Relaxed structures from a DFT study of Sc on B's site at the coherent twin boundary on (111) in BN (F-43m)

They can include metastable forms and reference structures, such as a clean host or a free molecule. Learned potentials proposed many of the starting structures, and made any amorphous part.

A guest at one site (B191N192Sc), relaxed in r2SCAN:
384
Lattice="7.6573 -4.4209 0 0 8.8419 0 0 0 33.382" pbc="T T T"
N 3.819 -2.205 1.511
N 6.379 -2.211 1.518
N 0 0 1.525
N 2.553 0.002 1.518
N 5.105 0 1.523
N 1.279 2.21 1.518
N 3.839 2.216 1.511
N 6.383 2.209 1.518
N 0 4.41 1.511
N 2.553 4.421 1.523
N 5.105 4.423 1.518
N 1.275 6.63 1.518
B 5.089 -2.938 2.025
B 1.276 -0.737 2.043
B 3.825 -0.733 2.04
B 6.38 -0.743 2.04
B 0 1.473 2.043
B 2.569 1.483 2.025
B 5.111 1.475 2.04
B 1.278 3.678 2.04
B 3.833 3.688 2.04
B 6.381 3.684 2.043
B 0 5.876 2.025
B 2.547 5.896 2.04
N 5.071 -2.928 3.564
N 1.279 -0.739 3.612
N 3.823 -0.728 3.607
N 6.377 -0.746 3.607
N 0 1.477 3.612
N 2.587 1.493 3.564
N 5.115 1.474 3.607
N 1.281 3.675 3.607
N 3.835 3.692 3.607
N 6.379 3.682 3.612
N 0 5.855 3.564
N 2.542 5.895 3.607
B 6.326 -3.652 4.098
B 2.548 -1.471 4.133
B 5.088 -1.464 4.124
B 3.846 0.747 4.124
B 6.381 0.717 4.124
B 1.332 0.769 4.098
B 0 2.942 4.133
B 5.11 2.95 4.133
B 2.57 2.957 4.124
B 1.277 5.138 4.124
B 3.812 5.167 4.124
B 0 7.304 4.098
N 6.129 -3.539 5.595
N 1.529 0.882 5.595
N 0 7.077 5.595
N 2.54 -1.466 5.701
N 5.067 -1.437 5.705
N 6.368 0.685 5.705
N 3.88 0.751 5.705
N 0 2.933 5.701
N 2.591 2.984 5.705
N 5.118 2.954 5.701
N 1.289 5.106 5.705
N 3.778 5.172 5.705
B 3.808 -2.199 6.23
B 6.323 -2.173 6.21
B 2.614 0.032 6.21
B 5.105 0 6.228
B 6.378 2.141 6.21
B 1.335 2.248 6.21
B 3.85 2.222 6.23
B 0 4.397 6.23
B 2.553 4.421 6.228
B 5.044 4.453 6.21
B 1.28 6.562 6.21
Sc 0 0 6.253
N 3.822 -2.207 7.803
N 6.376 -2.217 7.806
N 2.55 0.008 7.806
N 5.105 0 7.805
N 1.282 2.204 7.806
N 3.836 2.214 7.803
N 6.389 2.209 7.806
N 0 4.413 7.803
N 2.553 4.421 7.805
N 5.108 4.429 7.806
N 1.269 6.63 7.806
N 0 0 8.131
B 5.101 -2.945 8.336
B 3.829 -0.734 8.333
B 6.379 -0.738 8.333
B 2.557 1.476 8.336
B 5.108 1.472 8.333
B 1.279 3.683 8.333
B 3.829 3.687 8.333
B 0 5.89 8.336
B 2.55 5.893 8.333
B 1.287 -0.743 8.413
B 0 1.485 8.413
B 6.371 3.678 8.413
N 5.106 -2.948 9.919
N 3.832 -0.737 9.915
N 6.38 -0.734 9.915
N 2.552 1.473 9.919
N 5.103 1.471 9.915
N 1.278 3.687 9.915
N 3.826 3.684 9.915
N 0 5.896 9.919
N 2.555 5.892 9.915
N 1.303 -0.752 9.971
N 0 1.504 9.971
N 6.355 3.669 9.971
B 3.83 -2.211 10.439
B 5.105 0 10.438
B 3.828 2.21 10.439
B 0 4.423 10.439
B 2.553 4.421 10.438
B 6.378 -2.2 10.459
B 0 0 10.473
B 2.564 -0.002 10.459
B 1.28 2.221 10.459
B 6.374 2.202 10.459
B 5.094 4.419 10.459
B 1.284 6.623 10.459
N 3.828 -2.21 12.004
N 6.376 -2.206 12.015
N 0 0 12.021
N 2.559 0.003 12.015
N 5.105 0 12.004
N 1.282 2.215 12.015
N 3.83 2.211 12.004
N 6.381 2.204 12.015
N 0 4.419 12.004
N 2.553 4.421 12.004
N 5.099 4.424 12.015
N 1.277 6.625 12.015
B 6.378 -3.682 12.534
B 2.554 -1.474 12.53
B 5.102 -1.472 12.529
B 1.28 0.739 12.534
B 3.832 0.738 12.529
B 6.381 0.734 12.529
B 0 2.949 12.53
B 2.556 2.949 12.529
B 5.104 2.947 12.53
B 1.277 5.154 12.529
B 3.826 5.159 12.529
B 0 7.364 12.534
N 6.38 -3.683 14.091
N 2.553 -1.474 14.09
N 5.103 -1.473 14.09
N 1.278 0.738 14.091
N 3.831 0.738 14.09
N 6.382 0.735 14.09
N 0 2.948 14.09
N 2.555 2.948 14.09
N 5.105 2.947 14.09
N 1.276 5.156 14.09
N 3.827 5.159 14.09
N 0 7.367 14.091
B 5.104 -2.946 14.609
B 1.277 -0.737 14.609
B 3.829 -0.736 14.609
B 6.381 -0.737 14.609
B 0 1.474 14.609
B 2.554 1.475 14.609
B 5.106 1.473 14.609
B 1.277 3.684 14.609
B 3.829 3.685 14.609
B 6.381 3.684 14.609
B 0 5.893 14.609
B 2.552 5.894 14.609
N 5.105 -2.947 16.169
N 1.277 -0.737 16.169
N 3.829 -0.736 16.169
N 6.381 -0.737 16.169
N 0 1.474 16.169
N 2.553 1.474 16.169
N 5.106 1.474 16.169
N 1.277 3.684 16.169
N 3.829 3.685 16.169
N 6.381 3.684 16.169
N 0 5.894 16.169
N 2.552 5.895 16.169
B 3.829 -2.21 16.688
B 6.381 -2.21 16.688
B 0 0 16.688
B 2.553 0 16.688
B 5.105 0 16.688
B 1.277 2.211 16.688
B 3.829 2.211 16.688
B 6.382 2.21 16.688
B 0 4.421 16.688
B 2.553 4.421 16.688
B 5.105 4.421 16.688
B 1.276 6.631 16.688
N 3.829 -2.21 18.248
N 6.381 -2.211 18.248
N 0 0 18.248
N 2.553 0 18.248
N 5.105 0 18.248
N 1.277 2.21 18.248
N 3.829 2.211 18.248
N 6.381 2.21 18.248
N 0 4.421 18.248
N 2.553 4.421 18.248
N 5.105 4.421 18.248
N 1.276 6.631 18.248
B 6.381 -3.684 18.767
B 2.553 -1.474 18.767
B 5.105 -1.474 18.767
B 1.277 0.737 18.767
B 3.829 0.737 18.767
B 6.381 0.737 18.767
B 0 2.947 18.767
B 2.553 2.947 18.767
B 5.105 2.947 18.767
B 1.277 5.158 18.767
B 3.829 5.158 18.767
B 0 7.368 18.767
N 6.381 -3.684 20.327
N 2.553 -1.474 20.327
N 5.105 -1.474 20.327
N 1.277 0.737 20.327
N 3.829 0.737 20.327
N 6.381 0.737 20.327
N 0 2.947 20.327
N 2.553 2.947 20.327
N 5.105 2.947 20.327
N 1.277 5.158 20.327
N 3.829 5.158 20.327
N 0 7.368 20.327
B 5.105 -2.947 20.847
B 1.277 -0.737 20.847
B 3.829 -0.737 20.847
B 6.381 -0.737 20.847
B 0 1.474 20.847
B 2.553 1.474 20.847
B 5.105 1.474 20.847
B 1.277 3.684 20.847
B 3.829 3.684 20.847
B 6.381 3.684 20.847
B 0 5.894 20.847
B 2.553 5.894 20.847
N 5.105 -2.947 22.407
N 1.277 -0.737 22.407
N 3.829 -0.737 22.407
N 6.381 -0.737 22.407
N 0 1.473 22.407
N 2.553 1.473 22.407
N 5.105 1.473 22.407
N 1.277 3.684 22.407
N 3.829 3.684 22.407
N 6.381 3.684 22.407
N 0 5.894 22.407
N 2.553 5.894 22.407
B 3.829 -2.211 22.926
B 6.381 -2.211 22.926
B 0 0 22.926
B 2.553 0 22.926
B 5.105 0 22.926
B 1.277 2.21 22.926
B 3.829 2.21 22.926
B 6.381 2.21 22.926
B 0 4.421 22.926
B 2.553 4.421 22.926
B 5.105 4.421 22.926
B 1.277 6.631 22.926
N 3.829 -2.211 24.485
N 6.381 -2.211 24.485
N 0 0 24.485
N 2.553 0 24.485
N 5.105 0 24.485
N 1.277 2.21 24.485
N 3.829 2.21 24.485
N 6.381 2.21 24.485
N 0 4.421 24.485
N 2.553 4.421 24.485
N 5.105 4.421 24.485
N 1.277 6.631 24.485
B 6.381 -3.684 25.009
B 2.553 -1.474 25.009
B 5.105 -1.474 25.009
B 1.277 0.737 25.009
B 3.829 0.737 25.009
B 6.381 0.737 25.009
B 0 2.947 25.009
B 2.553 2.947 25.009
B 5.105 2.947 25.009
B 1.277 5.158 25.009
B 3.829 5.158 25.009
B 0 7.368 25.009
N 6.381 -3.684 26.581
N 2.553 -1.474 26.581
N 5.105 -1.474 26.581
N 1.277 0.737 26.581
N 3.829 0.737 26.581
N 6.381 0.737 26.581
N 0 2.947 26.581
N 2.553 2.947 26.581
N 5.105 2.947 26.581
N 1.277 5.158 26.581
N 3.829 5.158 26.581
N 0 7.368 26.581
B 3.829 -2.211 27.103
B 6.381 -2.211 27.103
B 0 0 27.103
B 2.553 0 27.103
B 5.105 0 27.103
B 1.277 2.21 27.103
B 3.829 2.21 27.103
B 6.381 2.21 27.103
B 0 4.421 27.103
B 2.553 4.421 27.103
B 5.105 4.421 27.103
B 1.276 6.631 27.103
N 3.829 -2.211 28.662
N 6.381 -2.211 28.662
N 0 0 28.662
N 2.553 0 28.662
N 5.105 0 28.662
N 1.277 2.21 28.662
N 3.829 2.21 28.662
N 6.381 2.21 28.662
N 0 4.421 28.662
N 2.553 4.421 28.662
N 5.105 4.421 28.662
N 1.276 6.631 28.662
B 5.105 -2.948 29.182
B 1.276 -0.737 29.181
B 3.829 -0.737 29.182
B 6.381 -0.737 29.182
B 0 1.473 29.181
B 2.553 1.473 29.182
B 5.105 1.473 29.182
B 1.277 3.684 29.182
B 3.829 3.684 29.182
B 6.382 3.684 29.181
B 0 5.894 29.182
B 2.553 5.894 29.182
N 5.105 -2.948 30.742
N 1.276 -0.737 30.741
N 3.829 -0.737 30.741
N 6.381 -0.737 30.741
N 0 1.473 30.741
N 2.553 1.473 30.742
N 5.105 1.473 30.741
N 1.277 3.684 30.741
N 3.829 3.684 30.741
N 6.382 3.684 30.741
N 0 5.894 30.742
N 2.553 5.894 30.741
B 6.382 -3.685 31.261
B 2.552 -1.473 31.26
B 5.105 -1.474 31.261
B 1.276 0.736 31.261
B 3.829 0.737 31.261
B 6.381 0.736 31.261
B 0 2.946 31.26
B 2.553 2.947 31.261
B 5.106 2.948 31.26
B 1.277 5.157 31.261
B 3.829 5.157 31.261
B 0 7.368 31.261
N 6.382 -3.685 32.822
N 2.551 -1.473 32.818
N 5.104 -1.473 32.821
N 1.276 0.736 32.822
N 3.83 0.737 32.821
N 6.381 0.736 32.821
N 0 2.945 32.818
N 2.553 2.947 32.821
N 5.107 2.948 32.818
N 1.277 5.157 32.821
N 3.828 5.158 32.822
N 0 7.368 32.822
B 3.824 -2.208 33.337
B 6.381 -2.211 33.34
B 0 0 33.343
B 2.552 0 33.34
B 5.105 0 33.342
B 1.276 2.21 33.34
B 3.834 2.213 33.337
B 6.382 2.211 33.34
B 0 4.415 33.337
B 2.553 4.421 33.342
B 5.106 4.421 33.34
B 1.276 6.631 33.34

A guest at one site (B191N192Sc), relaxed in r2SCAN:
384
Lattice="7.6573 -4.4209 0 0 8.8419 0 0 0 33.382" pbc="T T T"
N 3.828 -2.211 1.533
N 6.381 -2.211 1.532
N -0.001 0 1.533
N 2.552 0 1.533
N 5.104 0 1.533
N 1.276 2.21 1.533
N 3.828 2.21 1.532
N 6.38 2.21 1.533
N 0 4.421 1.533
N 2.552 4.421 1.533
N 5.104 4.421 1.533
N 1.276 6.632 1.532
B 5.105 -2.947 2.052
B 1.276 -0.737 2.052
B 3.828 -0.737 2.052
B 6.381 -0.737 2.052
B 0 1.473 2.052
B 2.552 1.473 2.052
B 5.104 1.473 2.052
B 1.276 3.684 2.052
B 3.828 3.684 2.052
B 6.38 3.684 2.052
B 0 5.895 2.052
B 2.552 5.895 2.052
N 5.105 -2.948 3.611
N 1.276 -0.737 3.613
N 3.828 -0.737 3.612
N 6.381 -0.737 3.611
N 0 1.473 3.613
N 2.552 1.473 3.613
N 5.104 1.473 3.611
N 1.276 3.684 3.612
N 3.828 3.684 3.611
N 6.38 3.684 3.612
N 0 5.895 3.611
N 2.552 5.895 3.611
B 6.381 -3.684 4.132
B 2.552 -1.473 4.132
B 5.105 -1.474 4.131
B 1.276 0.737 4.133
B 3.828 0.737 4.132
B 6.381 0.737 4.129
B 0 2.947 4.132
B 2.552 2.947 4.132
B 5.104 2.947 4.131
B 1.276 5.158 4.131
B 3.828 5.158 4.129
B 0 7.368 4.132
N 6.38 -3.684 5.693
N 2.552 -1.474 5.693
N 5.106 -1.474 5.69
N 1.276 0.737 5.694
N 3.828 0.736 5.693
N 6.381 0.737 5.686
N 0 2.947 5.693
N 2.552 2.947 5.693
N 5.103 2.946 5.69
N 1.276 5.159 5.69
N 3.828 5.158 5.686
N -0.001 7.368 5.693
B 6.381 -2.211 6.212
B -0.001 0 6.213
B 2.552 0 6.213
B 5.107 0 6.207
B 7.655 0.002 6.207
B 1.276 2.21 6.213
B 3.827 2.21 6.212
B 6.379 2.208 6.207
B 2.553 4.423 6.207
B 5.102 4.421 6.207
B 1.276 6.632 6.212
B 3.829 6.629 6.207
N 6.382 -2.211 7.774
N 2.554 -0.002 7.775
N 5.11 -0.001 7.764
N 7.655 0.006 7.764
N 1.276 2.213 7.775
N 3.827 2.21 7.774
N 6.377 2.206 7.764
N 2.554 4.427 7.764
N 5.098 4.42 7.764
N 7.654 4.419 7.775
N 1.276 6.633 7.774
N 3.832 6.627 7.764
B 1.276 -0.737 8.3
B 3.844 -0.746 8.282
B 6.386 -0.737 8.295
B -0.001 1.474 8.3
B 2.552 1.474 8.3
B 5.102 1.469 8.295
B 7.654 1.478 8.295
B 1.276 3.703 8.282
B 3.823 3.684 8.295
B 6.364 3.675 8.282
B 2.555 5.899 8.295
B 5.107 5.89 8.295
N 3.863 -0.757 9.834
N 1.276 3.724 9.834
N 6.346 3.664 9.834
N 7.654 -2.946 9.881
N 6.392 -0.736 9.874
N 2.554 1.475 9.881
N 5.099 1.464 9.874
N 7.651 1.483 9.874
N 3.817 3.685 9.874
N 2.558 5.904 9.874
N 5.109 5.885 9.874
N 1.276 8.102 9.881
B 3.846 -2.221 10.396
B 6.385 -2.213 10.402
B 2.607 -0.032 10.37
B 5.122 -0.01 10.396
B 7.656 0.02 10.396
B 3.823 2.208 10.403
B 6.363 2.2 10.396
B 1.276 2.274 10.37
B 2.552 4.441 10.396
B 5.087 4.411 10.396
B 7.602 4.389 10.37
B 1.276 6.637 10.402
N 2.802 -0.145 11.866
N 1.276 2.5 11.866
N 7.406 4.276 11.866
N 6.393 -2.218 11.969
N 5.155 -0.015 11.974
N 7.644 0.051 11.974
N 3.816 2.203 11.969
N 6.343 2.173 11.974
N 5.054 4.406 11.974
N 2.565 4.472 11.974
N 1.276 6.646 11.969
N 3.866 6.594 11.974
B 5.125 -1.486 12.5
B 7.654 -1.405 12.48
Sc 1.276 0.737 12.533
B 3.889 0.705 12.48
B 6.381 0.737 12.498
B 5.084 2.935 12.5
B 7.599 2.91 12.48
B 2.555 3.016 12.48
B 6.319 5.126 12.48
B 1.276 5.181 12.5
B 3.828 5.158 12.498
B 2.61 7.331 12.48
N 2.557 -1.468 14.076
N 5.111 -1.477 14.073
N 3.826 0.73 14.076
N 6.381 0.737 14.077
N 0.007 2.948 14.076
N 2.545 2.948 14.076
N 5.098 2.944 14.073
N 7.652 2.953 14.076
N 1.276 5.165 14.073
N 3.828 5.158 14.077
N 6.383 5.151 14.076
N 1.276 0.737 14.413
B 3.832 -0.739 14.6
B 6.382 -0.737 14.6
B 5.104 1.472 14.6
B 7.656 1.474 14.6
B 1.276 3.688 14.6
B 3.827 3.684 14.6
B 6.377 3.682 14.6
B 2.553 5.895 14.6
B 5.105 5.893 14.6
B 7.646 -2.941 14.682
B 2.563 1.48 14.682
B 1.276 8.092 14.682
N 5.102 -2.946 16.17
N 7.628 -2.931 16.225
N 3.829 -0.737 16.17
N 6.378 -0.736 16.17
N 2.581 1.49 16.225
N 5.107 1.475 16.17
N 1.276 3.685 16.17
N 3.831 3.685 16.17
N 6.38 3.684 16.17
N 0 5.891 16.17
N 2.552 5.891 16.17
N 1.276 8.072 16.225
B 6.367 -2.203 16.715
B 2.559 -0.004 16.717
B 5.105 0.002 16.691
B 7.655 -0.001 16.691
B 1.276 2.218 16.717
B 3.841 2.218 16.715
B 6.382 2.209 16.691
B 2.554 4.42 16.691
B 5.104 4.423 16.691
B 7.65 4.417 16.717
B 1.276 6.616 16.715
B 3.826 6.63 16.691
N 6.371 -2.205 18.271
N 2.555 -0.002 18.269
N 5.104 0.001 18.257
N 7.656 -0.002 18.257
N 1.276 2.214 18.269
N 3.838 2.216 18.271
N 6.382 2.21 18.257
N 2.553 4.419 18.257
N 5.105 4.422 18.257
N 7.654 4.419 18.269
N 1.276 6.62 18.271
N 3.826 6.631 18.257
B 6.377 -3.682 18.784
B 5.1 -1.471 18.783
B 7.653 -1.471 18.784
B 1.276 0.737 18.785
B 3.832 0.738 18.784
B 6.381 0.737 18.777
B 2.555 2.949 18.784
B 5.109 2.95 18.783
B 7.656 2.943 18.784
B 1.276 5.153 18.783
B 3.828 5.158 18.777
B 2.552 7.364 18.784
N 6.379 -3.684 20.343
N 5.101 -1.472 20.343
N 7.656 -1.473 20.343
N 1.276 0.737 20.343
N 3.829 0.737 20.343
N 6.381 0.737 20.34
N 2.553 2.948 20.343
N 5.107 2.949 20.343
N 1.276 5.154 20.343
N 3.828 5.158 20.34
N -0.001 7.367 20.343
N 2.552 7.367 20.343
B 5.103 -2.947 20.861
B 7.656 -2.947 20.862
B 3.828 -0.737 20.863
B 6.379 -0.736 20.861
B 2.553 1.474 20.862
B 5.106 1.474 20.861
B 1.276 3.683 20.863
B 3.829 3.685 20.861
B 6.381 3.684 20.863
B -0.001 5.893 20.861
B 2.552 5.893 20.861
B 1.276 8.104 20.862
N 5.104 -2.947 22.421
N 1.276 -0.737 22.422
N 3.828 -0.737 22.422
N 6.38 -0.737 22.421
N -0.001 1.474 22.422
N 2.552 1.474 22.422
N 5.105 1.474 22.421
N 1.276 3.683 22.422
N 3.829 3.684 22.421
N 6.381 3.684 22.422
N -0.001 5.894 22.421
N 2.552 5.894 22.421
B 3.828 -2.211 22.941
B 6.38 -2.21 22.94
B 0 0 22.941
B 2.552 0 22.941
B 5.104 0 22.941
B 1.276 2.21 22.941
B 3.829 2.211 22.94
B 6.381 2.21 22.941
B -0.001 4.421 22.941
B 2.552 4.421 22.941
B 5.104 4.421 22.941
B 1.276 6.631 22.94
N 3.828 -2.211 24.5
N 6.38 -2.211 24.5
N 0 0 24.5
N 2.552 0 24.5
N 5.104 0 24.5
N 1.276 2.21 24.5
N 3.828 2.21 24.5
N 6.381 2.21 24.5
N -0.001 4.421 24.5
N 2.552 4.421 24.5
N 5.104 4.421 24.5
N 1.276 6.631 24.5
B 6.381 -3.684 25.024
B 2.552 -1.474 25.024
B 5.104 -1.474 25.024
B 1.276 0.737 25.024
B 3.828 0.737 25.024
B 6.381 0.737 25.024
B -0.001 2.947 25.024
B 2.552 2.947 25.024
B 5.104 2.947 25.024
B 1.276 5.158 25.024
B 3.828 5.158 25.024
B 0 7.368 25.024
N 6.381 -3.684 26.596
N 2.552 -1.474 26.596
N 5.104 -1.474 26.596
N 1.276 0.737 26.596
N 3.828 0.737 26.596
N 6.381 0.737 26.596
N -0.001 2.947 26.596
N 2.552 2.947 26.596
N 5.104 2.947 26.596
N 1.276 5.158 26.596
N 3.828 5.158 26.596
N 0 7.368 26.596
B 3.828 -2.211 27.118
B 6.381 -2.211 27.118
B -0.001 0 27.118
B 2.552 0 27.118
B 5.104 0 27.118
B 1.276 2.21 27.118
B 3.828 2.21 27.118
B 6.381 2.21 27.118
B -0.001 4.421 27.118
B 2.552 4.421 27.118
B 5.104 4.421 27.118
B 1.276 6.631 27.118
N 3.828 -2.211 28.677
N 6.381 -2.211 28.677
N -0.001 0 28.677
N 2.552 0 28.677
N 5.104 0 28.677
N 1.276 2.21 28.677
N 3.828 2.21 28.677
N 6.381 2.21 28.677
N -0.001 4.421 28.677
N 2.552 4.421 28.677
N 5.104 4.421 28.677
N 1.276 6.631 28.677
B 5.104 -2.947 29.197
B 1.276 -0.737 29.197
B 3.828 -0.737 29.197
B 6.381 -0.737 29.197
B -0.001 1.474 29.197
B 2.552 1.474 29.197
B 5.104 1.474 29.197
B 1.276 3.684 29.197
B 3.828 3.684 29.197
B 6.381 3.684 29.197
B -0.001 5.894 29.197
B 2.552 5.894 29.197
N 5.104 -2.947 30.756
N 1.276 -0.737 30.756
N 3.828 -0.737 30.756
N 6.381 -0.737 30.756
N -0.001 1.474 30.756
N 2.552 1.474 30.756
N 5.104 1.474 30.756
N 1.276 3.684 30.756
N 3.828 3.684 30.756
N 6.381 3.684 30.756
N -0.001 5.894 30.756
N 2.552 5.894 30.756
B 6.381 -3.684 31.276
B 2.552 -1.474 31.276
B 5.104 -1.474 31.276
B 1.276 0.737 31.276
B 3.828 0.737 31.276
B 6.381 0.737 31.276
B 0 2.947 31.276
B 2.552 2.947 31.276
B 5.104 2.947 31.276
B 1.276 5.158 31.276
B 3.828 5.158 31.276
B -0.001 7.368 31.276
N 6.381 -3.684 32.836
N 2.552 -1.474 32.836
N 5.104 -1.474 32.836
N 1.276 0.737 32.836
N 3.828 0.737 32.836
N 6.381 0.737 32.836
N 0 2.947 32.836
N 2.552 2.947 32.836
N 5.104 2.947 32.836
N 1.276 5.158 32.836
N 3.828 5.158 32.836
N -0.001 7.368 32.836
B 3.828 -2.211 33.355
B 6.381 -2.211 33.355
B -0.001 0 33.355
B 2.552 0 33.355
B 5.104 0 33.355
B 1.276 2.21 33.355
B 3.828 2.21 33.355
B 6.38 2.21 33.355
B 0 4.421 33.355
B 2.552 4.421 33.355
B 5.104 4.421 33.355
B 1.276 6.631 33.355
